Relaxed surfaces of Pt5HfBe (P4/mmm)

Miller indices refer to the conventional cell with roughly a = 3.9 Å, c = 6.7 Å. A slab's termination, or an adsorbate's site, needn't be the most stable one. Unless it was free, the lattice is the bulk crystal's, which may come from another functional.

A (001) slab (4 Be, 4 Hf and 20 Pt atoms), relaxed in r2SCAN:
28
Lattice="5.5557 0 0 0 5.5557 0 0 0 28.6535" pbc="T T F"
Be 0 0 8.075
Pt 1.438 1.438 8.898
Pt 4.118 1.438 8.898
Pt 1.438 4.118 8.898
Pt 4.118 4.118 8.898
Pt 0 0 10.822
Hf 2.778 0 10.935
Hf 0 2.778 10.935
Pt 2.778 2.778 10.934
Pt 1.38 1.38 12.934
Pt 4.175 1.38 12.934
Pt 1.38 4.175 12.934
Pt 4.175 4.175 12.934
Be 2.778 2.778 14.302
Be 0 0 14.352
Pt 1.397 1.397 15.719
Pt 4.158 1.397 15.719
Pt 1.397 4.158 15.719
Pt 4.158 4.158 15.719
Pt 0 0 17.719
Hf 2.778 0 17.719
Hf 0 2.778 17.719
Pt 2.778 2.778 17.831
Pt 1.34 1.34 19.755
Pt 4.216 1.34 19.755
Pt 1.34 4.216 19.755
Pt 4.216 4.216 19.755
Be 2.778 2.778 20.578

A (001) slab (2 Be, 2 Hf and 10 Pt atoms), relaxed in r2SCAN with the first 7 atoms held:
14
Lattice="3.9284 0 0 0 3.9284 0 0 0 27.2742" pbc="T T F"
Pt 0 0 10.913
Hf 1.964 1.964 10.913
Pt 1.964 0 12.947
Pt 0 1.964 12.947
Be 0 0 14.327
Pt 1.964 0 15.706
Pt 0 1.964 15.706
Be 0 0 7.821
Pt 1.964 0 8.858
Pt 0 1.964 8.858
Hf 1.964 1.964 17.702
Pt 0 0 17.784
Pt 1.964 0 19.688
Pt 0 1.964 19.688

A (112) slab (5 Be, 5 Hf and 25 Pt atoms), relaxed in r2SCAN:
35
Lattice="5.5557 0 0 0 8.8017 0 0 0 24.0313" pbc="T T F"
Pt 1.353 2.88 7.526
Pt 4.202 2.88 7.526
Pt 0 5.274 7.527
Be 2.778 0.839 7.846
Hf 2.778 5.327 7.814
Pt 1.351 7.68 7.954
Pt 4.205 7.68 7.954
Pt 1.373 1.046 9.659
Pt 4.182 1.046 9.659
Pt 2.778 3.48 9.828
Hf 0 3.562 9.788
Be 0 7.921 9.895
Pt 1.393 5.965 10.098
Pt 4.163 5.965 10.098
Pt 1.387 8.154 11.842
Pt 4.168 8.154 11.842
Pt 0 1.788 12.016
Hf 2.778 1.788 12.016
Be 2.778 6.189 12.016
Pt 1.387 4.224 12.189
Pt 4.168 4.224 12.189
Pt 1.393 6.414 13.934
Pt 4.163 6.414 13.934
Be 0 4.457 14.136
Hf 0 0.015 14.243
Pt 2.778 0.096 14.203
Pt 1.373 2.53 14.372
Pt 4.182 2.53 14.372
Pt 1.351 4.698 16.077
Pt 4.205 4.698 16.077
Be 2.778 2.737 16.186
Hf 2.778 7.051 16.217
Pt 1.353 0.697 16.505
Pt 4.202 0.697 16.505
Pt 0 7.104 16.505

A (111) slab (8 Be, 8 Hf and 40 Pt atoms), relaxed in r2SCAN:
56
Lattice="5.5557 0 0 0 14.7406 0 0 0 25.2919" pbc="T T F"
Be 0 2.908 7.886
Pt 1.457 1.286 8.354
Pt 4.098 1.286 8.354
Pt 1.392 8.708 8.451
Pt 4.163 8.708 8.451
Pt 0 6.337 8.716
Pt 2.778 13.584 8.656
Hf 2.778 6.393 8.902
Hf 0 13.741 8.864
Pt 1.404 3.987 9.213
Pt 4.152 3.987 9.213
Pt 1.425 11.304 9.267
Pt 4.131 11.304 9.267
Be 2.778 2.174 10.081
Be 0 9.525 10.16
Pt 1.389 0.298 10.87
Pt 4.166 0.298 10.87
Pt 1.391 7.683 10.932
Pt 4.164 7.683 10.932
Hf 0 5.278 11.272
Pt 0 12.597 11.302
Hf 2.778 12.648 11.269
Pt 2.778 5.27 11.354
Pt 1.397 2.908 11.872
Pt 4.159 2.908 11.872
Pt 1.39 10.272 11.933
Pt 4.166 10.272 11.933
Be 0 1.08 12.6
Be 2.778 8.426 12.691
Pt 1.381 6.598 13.42
Pt 4.174 6.598 13.42
Pt 1.388 13.975 13.359
Pt 4.168 13.975 13.359
Pt 0 4.236 13.938
Hf 2.778 4.227 14.02
Hf 0 11.598 14.023
Pt 2.778 11.649 13.99
Pt 1.387 1.823 14.36
Pt 4.169 1.823 14.36
Pt 1.389 9.207 14.422
Pt 4.167 9.207 14.422
Be 2.778 14.721 15.132
Be 0 7.332 15.211
Pt 1.353 12.942 16.025
Pt 4.203 12.942 16.025
Pt 1.374 5.519 16.079
Pt 4.182 5.519 16.079
Hf 0 3.112 16.39
Hf 2.778 10.505 16.428
Pt 2.778 3.169 16.575
Pt 0 10.662 16.636
Pt 1.386 0.798 16.84
Pt 4.17 0.798 16.84
Pt 1.32 8.22 16.938
Pt 4.235 8.22 16.938
Be 2.778 6.598 17.406

A (113) slab (12 Be, 12 Hf and 60 Pt atoms), relaxed in r2SCAN:
84
Lattice="5.5557 0 0 0 21.5454 0 0 0 25.562" pbc="T T F"
Pt 1.441 4.43 7.578
Pt 4.115 4.43 7.578
Pt 1.379 15.092 7.773
Pt 4.177 15.092 7.773
Be 0 2.782 8.01
Pt 2.778 6.689 8.186
Pt 0 17.337 8.22
Hf 0 6.634 8.476
Hf 2.778 17.355 8.589
Pt 1.424 8.879 9.116
Pt 4.131 8.879 9.116
Pt 1.337 19.564 9.162
Pt 4.219 19.564 9.162
Pt 1.405 1.823 9.421
Pt 4.151 1.823 9.421
Be 0 10.801 9.401
Be 2.778 21.427 9.405
Pt 1.41 12.734 9.457
Pt 4.146 12.734 9.457
Pt 0 4.27 9.969
Hf 2.778 4.351 9.961
Pt 2.778 15.076 10.103
Hf 0 15.169 10.102
Pt 1.391 6.67 10.804
Pt 4.165 6.67 10.804
Pt 1.39 17.461 10.942
Pt 4.166 17.461 10.942
Be 2.778 8.625 11.057
Pt 1.405 10.573 11.237
Pt 4.151 10.573 11.237
Be 0 19.381 11.154
Pt 1.377 21.294 11.275
Pt 4.179 21.294 11.275
Hf 0 2.145 11.829
Pt 2.778 2.135 11.857
Pt 0 12.918 11.871
Hf 2.778 12.942 11.879
Pt 1.389 4.506 12.439
Pt 4.167 4.506 12.439
Pt 1.388 15.294 12.571
Pt 4.168 15.294 12.571
Be 0 6.491 12.715
Be 2.778 17.26 12.847
Pt 1.39 8.457 12.991
Pt 4.166 8.457 12.991
Pt 1.389 19.245 13.123
Pt 4.167 19.245 13.123
Pt 0 0.071 13.705
Hf 2.778 0.061 13.733
Hf 0 10.809 13.683
Pt 2.778 10.833 13.691
Pt 1.401 2.457 14.287
Pt 4.155 2.457 14.287
Pt 1.373 13.178 14.325
Pt 4.183 13.178 14.325
Be 2.778 4.371 14.408
Be 0 15.126 14.505
Pt 1.388 6.29 14.62
Pt 4.168 6.29 14.62
Pt 1.387 17.082 14.758
Pt 4.169 17.082 14.758
Hf 2.778 8.582 15.46
Pt 0 8.676 15.459
Hf 0 19.4 15.601
Pt 2.778 19.481 15.593
Pt 1.373 0.383 16.141
Pt 4.183 0.383 16.141
Pt 1.368 11.017 16.105
Pt 4.188 11.017 16.105
Be 0 2.324 16.157
Be 2.778 12.951 16.161
Pt 1.441 4.187 16.4
Pt 4.115 4.187 16.4
Pt 1.353 14.872 16.446
Pt 4.202 14.872 16.446
Hf 0 6.396 16.973
Hf 2.778 17.117 17.086
Pt 2.778 6.414 17.342
Pt 0 17.062 17.376
Be 2.778 20.97 17.552
Pt 1.399 8.659 17.789
Pt 4.157 8.659 17.789
Pt 1.337 19.322 17.984
Pt 4.219 19.322 17.984
